Relaxed structures from a DFT study of one Mo atom on free-standing pristine monolayer 1T-ZrS2

They can include metastable forms and reference structures, such as a clean host or a free molecule. Learned potentials proposed many of the starting structures, and made any amorphous part.

A slab (MoS32Zr16, net moment 2 μB), relaxed in r2SCAN+rVV10:
49
Lattice="14.7135 0 0 -7.3568 12.7423 0 0 0 17" pbc="T T F"
S 6.436 12.212 6.645
S 0.901 2.66 6.764
S 4.603 2.66 6.752
S 8.265 2.66 6.75
S 11.97 2.66 6.764
S 2.759 5.84 6.787
S 6.435 5.832 6.751
S 10.112 5.84 6.787
S -0.921 5.856 6.805
S -2.747 9.019 6.805
S 0.905 9.019 6.805
S 4.585 9.039 6.764
S 8.287 9.04 6.765
S -4.604 12.196 6.765
S -0.922 12.215 6.787
S 2.763 12.196 6.764
Zr 2.777 1.607 8.118
Zr 10.089 1.606 8.115
Zr 6.435 7.938 8.116
Zr 13.793 1.509 8.221
Zr 6.434 1.575 8.239
Zr 0.907 4.765 8.214
Zr 4.577 4.788 8.238
Zr 8.292 4.79 8.238
Zr 11.961 4.76 8.214
Zr -4.61 7.983 8.214
Zr 2.767 7.984 8.214
Zr 0.936 11.15 8.213
Zr -2.781 11.152 8.214
Zr 4.671 11.194 8.22
Zr 8.201 11.193 8.221
Zr -0.923 7.965 8.291
S 4.583 0.546 9.648
S 8.289 0.547 9.647
S 2.763 3.698 9.648
S 6.436 3.717 9.65
S 10.108 3.698 9.647
S 4.616 6.908 9.647
S 8.255 6.908 9.647
S 1.006 0.583 9.738
S 11.864 0.584 9.737
S -0.921 3.673 9.66
S -2.781 6.891 9.672
S 0.939 6.891 9.672
S 6.435 9.986 9.738
S -4.638 10.11 9.66
S -0.921 10.113 9.672
S 2.796 10.111 9.659
Mo 6.435 12.212 10.355

A slab (MoS32Zr16, net moment 2 μB), relaxed in r2SCAN+rVV10:
49
Lattice="14.7135 0 0 -7.3568 12.7423 0 0 0 17" pbc="T T F"
S 8.274 8.902 6.636
S -4.492 12.275 6.635
S 6.328 12.274 6.636
S 0.917 2.674 6.734
S -2.745 9.017 6.734
S 4.58 9.017 6.734
S 4.648 2.678 6.752
S 8.274 2.656 6.806
S 11.901 2.678 6.752
S -0.933 5.835 6.758
S 2.768 5.835 6.758
S 6.442 5.785 6.752
S 10.106 5.785 6.752
S 0.917 9.04 6.759
S -0.877 12.247 6.752
S 2.712 12.247 6.752
Zr -6.439 11.15 7.889
Zr 2.802 1.608 8.099
Zr 13.747 1.608 8.099
Zr 6.446 7.919 8.099
Zr 10.102 7.919 8.099
Zr -2.727 11.184 8.099
Zr 4.562 11.184 8.099
Zr -2.747 4.787 8.236
Zr 0.917 4.783 8.194
Zr 4.581 4.787 8.236
Zr -0.92 7.964 8.194
Zr 2.755 7.965 8.194
Zr 0.917 11.134 8.236
Zr 6.446 1.6 8.264
Zr 10.102 1.6 8.264
Zr 8.274 4.768 8.264
S 4.558 0.51 9.617
S 11.991 0.51 9.617
S 0.918 0.598 9.637
S -0.913 3.697 9.627
S 2.748 3.697 9.627
S -2.774 6.921 9.627
S 0.918 6.903 9.636
S 4.609 6.921 9.627
S 8.274 6.947 9.617
S -4.543 10.056 9.637
S -0.944 10.091 9.627
S 2.779 10.091 9.628
S 6.378 10.056 9.637
S 8.274 0.527 9.692
S 6.431 3.72 9.692
S 10.118 3.72 9.692
Mo -6.439 11.15 10.365

A slab (MoS32Zr16, net moment 2 μB), relaxed in r2SCAN+rVV10:
49
Lattice="14.7135 0 0 -7.3568 12.7423 0 0 0 17" pbc="T T F"
S 0.917 2.613 6.645
S 4.589 2.597 6.761
S 8.276 2.616 6.785
S 11.959 2.596 6.766
S -0.904 5.799 6.766
S 2.739 5.801 6.764
S 6.444 5.803 6.751
S 10.105 5.803 6.753
S -2.763 8.98 6.785
S 0.918 8.999 6.803
S 4.599 8.982 6.786
S 8.276 8.974 6.753
S -4.592 12.182 6.762
S -0.907 12.16 6.8
S 2.743 12.16 6.804
S 6.425 12.181 6.765
Zr 4.62 4.752 8.116
Zr 11.929 4.751 8.119
Zr 8.274 11.08 8.12
Zr -0.849 1.593 8.222
Zr 2.68 1.594 8.22
Zr 6.412 1.55 8.205
Zr 10.132 1.551 8.211
Zr 0.918 4.65 8.223
Zr 8.275 4.716 8.24
Zr -0.912 7.905 8.21
Zr 2.744 7.904 8.21
Zr 6.416 7.934 8.239
Zr 10.131 7.933 8.242
Zr -2.77 11.127 8.206
Zr 4.605 11.126 8.211
Zr 0.918 11.108 8.296
S 6.421 3.686 9.644
S 10.127 3.687 9.648
S -2.764 6.84 9.649
S 4.601 6.84 9.646
S 6.453 10.05 9.649
S -4.616 10.052 9.647
S 0.919 0.385 9.74
S 4.559 0.51 9.654
S 8.273 0.514 9.669
S 11.991 0.51 9.659
S -1.01 3.725 9.74
S 2.847 3.726 9.738
S 0.918 6.816 9.659
S 8.274 6.859 9.651
S -0.944 10.033 9.668
S 2.778 10.032 9.67
Mo 0.92 2.612 10.355

A slab (MoS32Zr16), relaxed in r2SCAN+rVV10:
49
Lattice="14.7135 0 0 -7.3568 12.7423 0 0 0 17" pbc="T T F"
S 4.58 2.647 6.875
S 8.291 2.646 6.875
S -0.921 5.834 6.948
S 2.726 5.86 6.914
S 6.435 5.861 6.876
S 10.145 5.859 6.915
S -2.767 9.03 6.949
S 0.925 9.031 6.948
S -0.922 12.176 6.914
S 0.888 2.693 6.963
S 11.983 2.694 6.964
S 4.549 9.034 6.966
S 8.322 9.034 6.966
S -4.581 12.167 6.965
S 2.74 12.168 6.964
S 6.435 12.212 7.606
Zr 6.435 1.606 8.302
Zr 4.605 4.773 8.302
Zr 8.264 4.774 8.303
Zr -0.922 7.965 8.33
Zr 2.749 1.59 8.364
Zr 10.12 1.588 8.364
Zr 0.949 4.816 8.399
Zr 11.919 4.814 8.401
Zr 2.744 7.922 8.4
Zr 10.128 7.921 8.401
Zr 6.436 7.972 8.366
Zr -2.715 11.162 8.402
Zr 0.871 11.161 8.4
Zr -0.921 1.837 8.508
Zr -6.229 11.03 8.511
Zr 4.386 11.031 8.512
S 6.435 3.717 9.748
S 4.642 0.554 9.794
S 8.229 0.554 9.794
S 2.799 3.747 9.794
S 10.072 3.747 9.794
S -2.74 6.914 9.837
S 0.898 6.914 9.836
S 4.592 6.852 9.795
S 8.279 6.852 9.795
S -0.92 10.065 9.837
S 1.092 0.633 9.948
S 11.779 0.633 9.949
S -0.921 3.853 9.947
S 6.435 9.888 9.95
S -4.482 10.02 9.949
S 2.638 10.02 9.948
Mo 6.435 12.213 10.125

A slab (MoS32Zr16, net moment 2 μB), relaxed in r2SCAN+rVV10:
49
Lattice="14.7135 0 0 -7.3568 12.7423 0 0 0 17" pbc="T T F"
S 3.086 5.944 6.302
S 4.739 2.7 6.602
S 4.729 8.942 6.629
S 0.796 9.041 6.581
S -4.626 12.142 6.577
S 0.847 2.622 6.655
S -2.859 8.96 6.741
S -0.974 12.238 6.711
S 8.288 8.925 6.8
S 6.331 12.166 6.822
S 2.656 12.38 6.813
S -1.244 5.673 6.862
S 6.572 5.864 6.869
S 8.432 2.638 7.018
S 10.207 5.688 7.128
Zr 1.116 5.013 7.357
Zr 2.901 1.596 7.787
Zr 2.745 8.044 7.9
S 12.559 2.293 7.994
Zr 4.362 11.031 8.041
Zr 8.276 11.096 8.031
Zr 4.637 4.82 8.102
Zr -0.963 7.9 8.117
Zr -2.791 11.11 8.145
Zr 0.82 11.122 8.113
Zr 6.516 1.584 8.23
Zr 10.111 7.912 8.334
Zr 6.414 7.982 8.299
Zr 8.312 4.746 8.463
Zr 10.224 1.45 8.642
Zr -2.704 4.696 8.884
Mo 13.37 0.213 9.055
Zr 0.075 2.782 9.163
S 2.524 3.771 9.249
S 0.992 6.722 9.228
S 4.454 0.577 9.488
S 4.488 6.901 9.533
S 2.548 9.87 9.516
S 0.995 0.516 9.623
S -0.982 10.048 9.565
S -4.633 10.148 9.616
S 6.381 10.327 9.623
S 6.275 3.691 9.675
S 8.097 0.387 9.753
S 8.217 6.971 9.799
S -2.696 7.09 9.821
S 9.977 3.645 10.025
S 4.004 12.614 10.194
S -1.119 4.209 10.698

A slab (MoS32Zr16, net moment 2 μB), relaxed in r2SCAN+rVV10:
49
Lattice="14.7135 0 0 -7.3568 12.7423 0 0 0 17" pbc="T T F"
S 11.636 2.925 6.708
S 6.509 11.803 6.707
S 8.202 2.745 6.941
S 4.637 8.92 6.94
S -2.77 9.022 6.881
S 0.968 9.025 6.85
S -0.899 12.258 6.851
S 3.104 12.413 6.925
S -0.862 5.76 6.998
S 6.386 5.813 7.046
S 10.105 5.846 7.044
S 8.274 9.017 7.044
S -4.64 12.305 6.999
S 4.468 2.655 7.059
S 2.692 5.731 7.059
Mo 12.828 1.037 7.56
S 0.327 2.314 7.596
Zr 0.987 11.19 8.196
Zr -0.933 7.981 8.312
Zr -2.753 11.132 8.313
Zr 6.475 1.61 8.352
Zr 10.087 1.744 8.4
Zr 11.979 4.682 8.443
Zr -4.573 7.98 8.43
Zr 2.791 7.991 8.352
Zr 4.713 11.052 8.399
Zr 8.202 11.223 8.443
Zr 4.571 4.764 8.549
Zr 8.267 4.823 8.454
Zr 6.469 7.937 8.454
Zr 2.811 1.512 8.576
Zr 0.873 4.868 8.575
S 8.259 0.5 9.743
S 2.721 10.091 9.742
S -0.811 10.152 9.679
S 11.901 0.502 9.795
Zr -0.635 1.759 9.817
S -2.702 6.985 9.798
S -4.501 10.099 9.798
S 4.665 0.468 9.856
S 2.685 3.676 9.948
S 6.431 3.676 9.892
S 10.12 3.749 9.922
S 4.557 6.921 9.891
S 8.285 6.91 9.907
S 0.896 6.994 9.855
S 6.464 10.079 9.921
S 1.259 0.247 10.293
S -0.998 4.155 10.293

A slab (MoS32Zr16, net moment 2 μB), relaxed in r2SCAN+rVV10:
49
Lattice="14.7135 0 0 -7.3568 12.7423 0 0 0 17" pbc="T T F"
S 1.229 2.927 6.709
S 6.359 11.803 6.705
S -2.81 9.024 6.849
S -0.944 12.256 6.848
S 4.666 2.745 6.936
S 8.233 8.921 6.937
S 0.926 9.022 6.879
S -4.949 12.414 6.92
S -0.981 5.759 7
S 2.763 5.847 7.042
S 6.485 5.813 7.043
S 4.595 9.019 7.041
S 2.798 12.305 6.998
S 8.403 2.655 7.057
S 10.179 5.73 7.058
Mo 0.04 1.036 7.561
S 12.543 2.313 7.598
Zr -2.826 11.188 8.198
Zr 6.396 1.609 8.346
Zr -0.908 7.979 8.31
Zr 10.081 7.992 8.348
Zr 0.913 11.132 8.31
Zr 2.782 1.742 8.395
Zr 0.891 4.682 8.447
Zr 4.603 4.822 8.449
Zr 6.401 7.939 8.449
Zr 2.733 7.98 8.428
Zr 8.158 11.055 8.398
Zr 4.67 11.226 8.444
Zr 8.298 4.766 8.549
Zr 10.058 1.512 8.576
Zr -2.717 4.868 8.578
S 4.611 0.502 9.74
S -4.566 10.091 9.741
S -1.031 10.152 9.679
S 0.97 0.503 9.796
Zr 13.503 1.758 9.819
S 0.86 6.986 9.798
S 2.657 10.098 9.797
S 8.204 0.468 9.853
S 2.754 3.748 9.919
S 6.438 3.676 9.888
S 10.185 3.676 9.948
S 4.586 6.91 9.903
S 8.312 6.921 9.888
S -2.74 6.996 9.854
S 6.406 10.077 9.919
S 11.609 0.246 10.295
S -0.845 4.155 10.295

A slab (MoS32Zr16, net moment 2 μB), relaxed in r2SCAN+rVV10:
49
Lattice="14.7135 0 0 -7.3568 12.7423 0 0 0 17" pbc="T T F"
S 10.038 5.505 6.302
S 11.813 2.583 6.63
S 6.402 5.697 6.602
S -0.849 5.94 6.58
S 4.548 9.086 6.579
S 2.805 5.875 6.711
S 0.908 9.146 6.741
S 8.281 9.106 6.655
S 1.113 2.66 6.814
S 2.662 12.251 6.802
S 6.448 12.326 6.825
S 8.226 2.526 6.869
S -2.746 9.391 6.862
S 4.501 2.528 7.018
S -1.102 12.209 7.128
Zr 10.216 7.677 7.357
Zr 6.365 7.84 7.788
Zr -2.687 4.75 7.899
Zr -0.908 1.857 8.043
Zr 4.548 11.177 8.034
S -5.218 11.869 7.996
Zr 8.289 4.724 8.101
Zr 0.941 4.879 8.112
Zr -0.958 8.034 8.116
Zr 2.736 8.012 8.144
Zr 4.547 4.715 8.229
Zr 10.139 1.604 8.301
Zr 0.873 11.18 8.334
Zr 6.387 1.579 8.463
Zr 2.576 1.571 8.643
Zr -2.862 11.144 8.885
Mo 7.289 12.208 9.059
S -2.955 6.929 9.227
S 8.437 7.079 9.249
Zr 8.805 9.693 9.164
S 10.165 3.813 9.533
S -1.007 4.009 9.516
S 4.705 7.004 9.488
S 12.186 0.461 9.626
S 0.912 6.977 9.564
S 6.383 10.03 9.625
S 2.824 10.087 9.617
S 6.492 3.871 9.675
S 8.361 0.548 9.8
S 2.719 3.945 9.752
S -0.793 9.94 9.821
S 4.602 0.687 10.026
S 0.642 1.377 10.197
S -4.077 10.013 10.698

A slab (MoS32Zr16, net moment 2 μB), relaxed in r2SCAN+rVV10:
49
Lattice="14.7135 0 0 -7.3568 12.7423 0 0 0 17" pbc="T T F"
S 6.555 11.912 6.25
S 8.312 8.362 6.497
S 4.6 8.829 6.717
S 2.698 12.384 6.847
S -2.757 9.09 6.892
S 0.915 9.063 6.875
S -1.018 12.31 7.049
S 6.419 5.619 7.121
S 10.114 5.608 7.108
S 8.247 2.623 7.2
S 2.703 5.672 7.17
S -0.908 5.752 7.155
S -4.822 12.605 7.271
S 4.428 2.594 7.41
Zr 8.433 10.618 7.421
S 12.155 2.697 7.493
S 0.618 2.413 7.74
Zr 4.764 11.169 7.769
Zr 6.439 7.876 8.252
Zr 10.164 7.863 8.296
Zr -0.903 7.992 8.317
Zr 2.79 8.02 8.306
Zr 0.982 11.17 8.344
Mo -0.001 -0.001 8.5
Zr 10.118 1.602 8.517
Zr -2.764 11.143 8.483
Zr 6.372 1.575 8.655
Zr 4.563 4.724 8.69
Zr 8.256 4.752 8.681
Zr -2.812 4.881 8.703
Zr 0.915 4.869 8.745
Zr 2.589 1.576 9.228
S 6.736 10.332 9.258
S -4.802 10.047 9.507
Zr -1.077 2.126 9.578
S 2.925 10.15 9.587
S 12.174 0.14 9.728
S 8.26 6.992 9.844
S 4.65 7.072 9.827
S -0.894 10.121 9.8
S -2.76 7.135 9.891
S 0.935 7.125 9.877
S 8.37 0.434 9.95
S 6.437 3.682 10.123
S 10.109 3.655 10.108
S 4.655 0.361 10.152
S 2.754 3.916 10.28
S -0.957 4.382 10.502
S 0.8 0.832 10.75

A slab (MoS32Zr16, net moment 2 μB), relaxed in r2SCAN+rVV10:
49
Lattice="14.7135 0 0 -7.3568 12.7423 0 0 0 17" pbc="T T F"
S -4.717 11.913 6.251
S 8.239 8.362 6.497
S -2.765 8.829 6.719
S -0.863 12.384 6.848
S 0.92 9.063 6.876
S 4.592 9.09 6.891
S 2.852 12.31 7.048
S 6.436 5.609 7.105
S 10.131 5.621 7.12
S 8.301 2.622 7.198
S -0.868 5.673 7.169
S 2.743 5.752 7.152
S 6.657 12.604 7.27
S 12.121 2.593 7.41
Zr 8.118 10.618 7.421
S 4.395 2.696 7.492
S 1.218 2.411 7.741
Zr -2.929 11.169 7.771
Zr 6.384 7.862 8.296
Zr 10.11 7.876 8.256
Zr -0.955 8.02 8.308
Zr 2.738 7.992 8.318
Zr 0.855 11.17 8.345
Mo 1.838 0.001 8.5
Zr 6.432 1.601 8.517
Zr 4.6 11.143 8.481
Zr 10.177 1.575 8.653
Zr -2.727 4.724 8.689
Zr 8.294 4.752 8.678
Zr 0.921 4.868 8.742
Zr 4.647 4.881 8.699
Zr -0.753 1.576 9.23
S -4.9 10.333 9.259
S 6.637 10.046 9.505
Zr 2.915 2.127 9.578
S -1.089 10.15 9.589
S 4.376 0.141 9.731
S 8.288 6.991 9.844
S -2.815 7.071 9.828
S 2.73 10.122 9.799
S 0.901 7.123 9.877
S 4.596 7.134 9.89
S 8.179 0.435 9.95
S 6.44 3.655 10.105
S 10.111 3.682 10.121
S 11.893 0.36 10.151
S -0.917 3.916 10.279
S 2.795 4.383 10.499
S 1.037 0.833 10.749

A slab (MoS32Zr16, net moment 2 μB), relaxed in r2SCAN+rVV10:
49
Lattice="14.7135 0 0 -7.3568 12.7423 0 0 0 17" pbc="T T F"
S 0.606 2.926 6.711
S -4.525 11.802 6.705
S 4.645 9.024 6.849
S 2.78 12.256 6.849
S 11.883 2.745 6.938
S 8.315 8.921 6.939
S 0.908 9.022 6.88
S 6.785 12.414 6.922
S -0.929 5.847 7.043
S 2.816 5.759 7
S 10.064 5.813 7.044
S -2.76 9.019 7.042
S -0.963 12.305 6.998
S 8.146 2.655 7.057
S 6.369 5.731 7.058
Mo 1.795 1.035 7.561
S 4.006 2.312 7.598
Zr 4.661 11.188 8.198
Zr 10.153 1.609 8.347
Zr 2.743 7.979 8.31
Zr 6.469 7.992 8.349
Zr 0.922 11.132 8.311
Zr -0.947 1.742 8.397
Zr 0.943 4.683 8.448
Zr -0.897 7.981 8.429
Zr -6.323 11.055 8.399
Zr -2.835 11.226 8.444
Zr -2.768 4.823 8.452
Zr 8.251 4.767 8.548
Zr -4.565 7.939 8.451
Zr 6.491 1.513 8.576
Zr 4.552 4.868 8.577
S 11.937 0.502 9.741
S 6.4 10.091 9.742
S 2.866 10.152 9.679
S 0.865 0.503 9.797
Zr 3.046 1.757 9.819
S 0.975 6.986 9.799
S -0.822 10.099 9.797
S 8.345 0.468 9.853
S -0.918 3.748 9.921
S 6.364 3.676 9.948
S 10.109 3.675 9.889
S -2.75 6.91 9.905
S 8.236 6.921 9.889
S 4.575 6.995 9.854
S -4.57 10.077 9.921
S 4.939 0.246 10.295
S 2.68 4.154 10.294

A slab (MoS32Zr16, net moment 4 μB), relaxed in r2SCAN+rVV10:
49
Lattice="14.7135 0 0 -7.3568 12.7423 0 0 0 17" pbc="T T F"
S 6.403 5.811 6.727
S 10.082 5.795 6.731
S 8.229 9.006 6.731
S 4.582 2.568 6.778
S 8.273 2.559 6.832
S -0.963 5.848 6.815
S 2.685 5.858 6.777
S -2.793 8.996 6.804
S 4.521 9.056 6.832
S -4.604 12.155 6.813
S 11.963 2.502 6.929
S 0.871 9.01 6.857
S -0.949 12.162 6.856
S 2.737 12.189 6.915
S 6.318 12.279 6.927
S 0.73 2.537 7.593
Zr 8.222 4.739 8.179
Zr 11.85 4.713 8.191
Zr 4.566 4.751 8.157
Zr 6.386 7.924 8.179
Zr 10.065 7.926 8.219
Zr 8.176 11.08 8.192
Zr 2.923 1.457 8.26
Zr 6.497 1.564 8.277
Zr 0.895 4.976 8.258
Zr -0.996 7.949 8.279
Zr 2.773 8.017 8.279
Zr -2.803 11.076 8.278
Zr 0.877 11.115 8.293
Zr 10.141 1.548 8.382
Zr 4.581 11.18 8.382
Mo 13.511 1.417 8.562
S 8.213 6.856 9.624
S 6.412 3.709 9.653
S 10.024 3.737 9.699
S -2.851 6.869 9.668
S 4.588 6.87 9.653
S -4.664 10.011 9.668
S -0.976 10.046 9.736
S 6.418 9.984 9.699
S 4.567 0.457 9.79
S 8.191 0.486 9.772
S 2.892 3.783 9.755
S 0.849 6.898 9.79
S 2.685 10.024 9.773
S 0.802 0.239 9.853
S -1.227 3.746 9.854
S 11.782 0.421 9.976
Zr 0.823 2.592 10.273

A slab (MoS32Zr16, net moment 4 μB), relaxed in r2SCAN+rVV10:
49
Lattice="14.7135 0 0 -7.3568 12.7423 0 0 0 17" pbc="T T F"
S 4.584 2.65 6.876
S 8.295 2.65 6.875
S -0.917 5.834 6.943
S 2.732 5.86 6.913
S 6.44 5.863 6.878
S 10.147 5.861 6.913
S -2.764 9.034 6.943
S 0.931 9.034 6.942
S -0.917 12.181 6.911
S 0.893 2.696 6.963
S 11.988 2.697 6.962
S 4.554 9.036 6.963
S 8.326 9.037 6.964
S -4.578 12.171 6.963
S 2.744 12.17 6.961
S 6.44 12.215 7.606
Zr 6.44 1.608 8.303
Zr 4.611 4.775 8.304
Zr 8.269 4.777 8.305
Zr -0.917 7.968 8.317
Zr 2.753 1.592 8.364
Zr 10.126 1.592 8.36
Zr 0.955 4.817 8.399
Zr 11.925 4.817 8.399
Zr 2.748 7.922 8.398
Zr 10.132 7.923 8.398
Zr 6.439 7.976 8.367
Zr -2.709 11.164 8.398
Zr 0.876 11.164 8.396
Zr -0.916 1.839 8.508
Zr -6.224 11.032 8.509
Zr 4.39 11.032 8.508
S 6.44 3.72 9.75
S 4.647 0.555 9.794
S 8.234 0.555 9.792
S 2.802 3.75 9.795
S 10.078 3.749 9.793
S -2.734 6.919 9.831
S 0.9 6.919 9.831
S 4.595 6.856 9.795
S 8.285 6.856 9.795
S -0.916 10.066 9.831
S 1.095 0.635 9.947
S 11.783 0.636 9.946
S -0.917 3.857 9.946
S 6.44 9.891 9.948
S -4.476 10.023 9.945
S 2.642 10.023 9.944
Mo 6.438 12.216 10.125

A slab (MoS32Zr16, net moment 4 μB), relaxed in r2SCAN+rVV10:
49
Lattice="14.7135 0 0 -7.3568 12.7423 0 0 0 17" pbc="T T F"
S -4.755 11.917 6.339
S 8.22 8.285 6.485
S 4.556 9.014 6.859
S -2.779 9.058 6.919
S 0.882 9.067 6.936
S 2.753 12.315 7.012
S -0.906 12.44 7.013
S 6.398 5.571 7.142
S 10.147 5.689 7.134
S 6.45 12.526 7.075
S 8.297 2.658 7.246
S -0.869 5.735 7.204
S 2.748 5.697 7.183
Zr 8.012 10.576 7.218
S 12.112 2.644 7.359
S 4.429 2.565 7.598
S 1.2 2.396 7.712
Zr -2.991 11.416 8.123
Zr 6.334 7.832 8.317
Zr 10.102 7.94 8.275
Zr 2.684 7.977 8.339
Mo 1.55 0.022 8.414
Zr -0.983 8.045 8.405
Zr 4.568 11.144 8.352
Zr 0.848 11.177 8.429
Zr 10.166 1.594 8.6
Zr 6.492 1.607 8.735
Zr -2.728 4.776 8.684
Zr 0.934 4.789 8.74
Zr 4.616 4.809 8.736
Zr 8.313 4.767 8.704
Zr -0.867 1.611 9.099
S -5.087 10.443 9.249
S 6.594 10.056 9.403
Zr 3.011 1.864 9.655
S -1.062 10.172 9.721
S 8.278 7.043 9.842
S 2.761 10.091 9.788
S -2.852 7.075 9.879
S 0.906 7.068 9.911
S 4.583 7.077 9.905
S 8.352 0.428 10.025
S 11.9 0.322 10.066
S 10.135 3.694 10.115
S 4.84 0.291 10.191
S 6.487 3.749 10.178
S -0.929 3.878 10.257
S 2.783 4.2 10.47
S 0.932 0.753 10.661
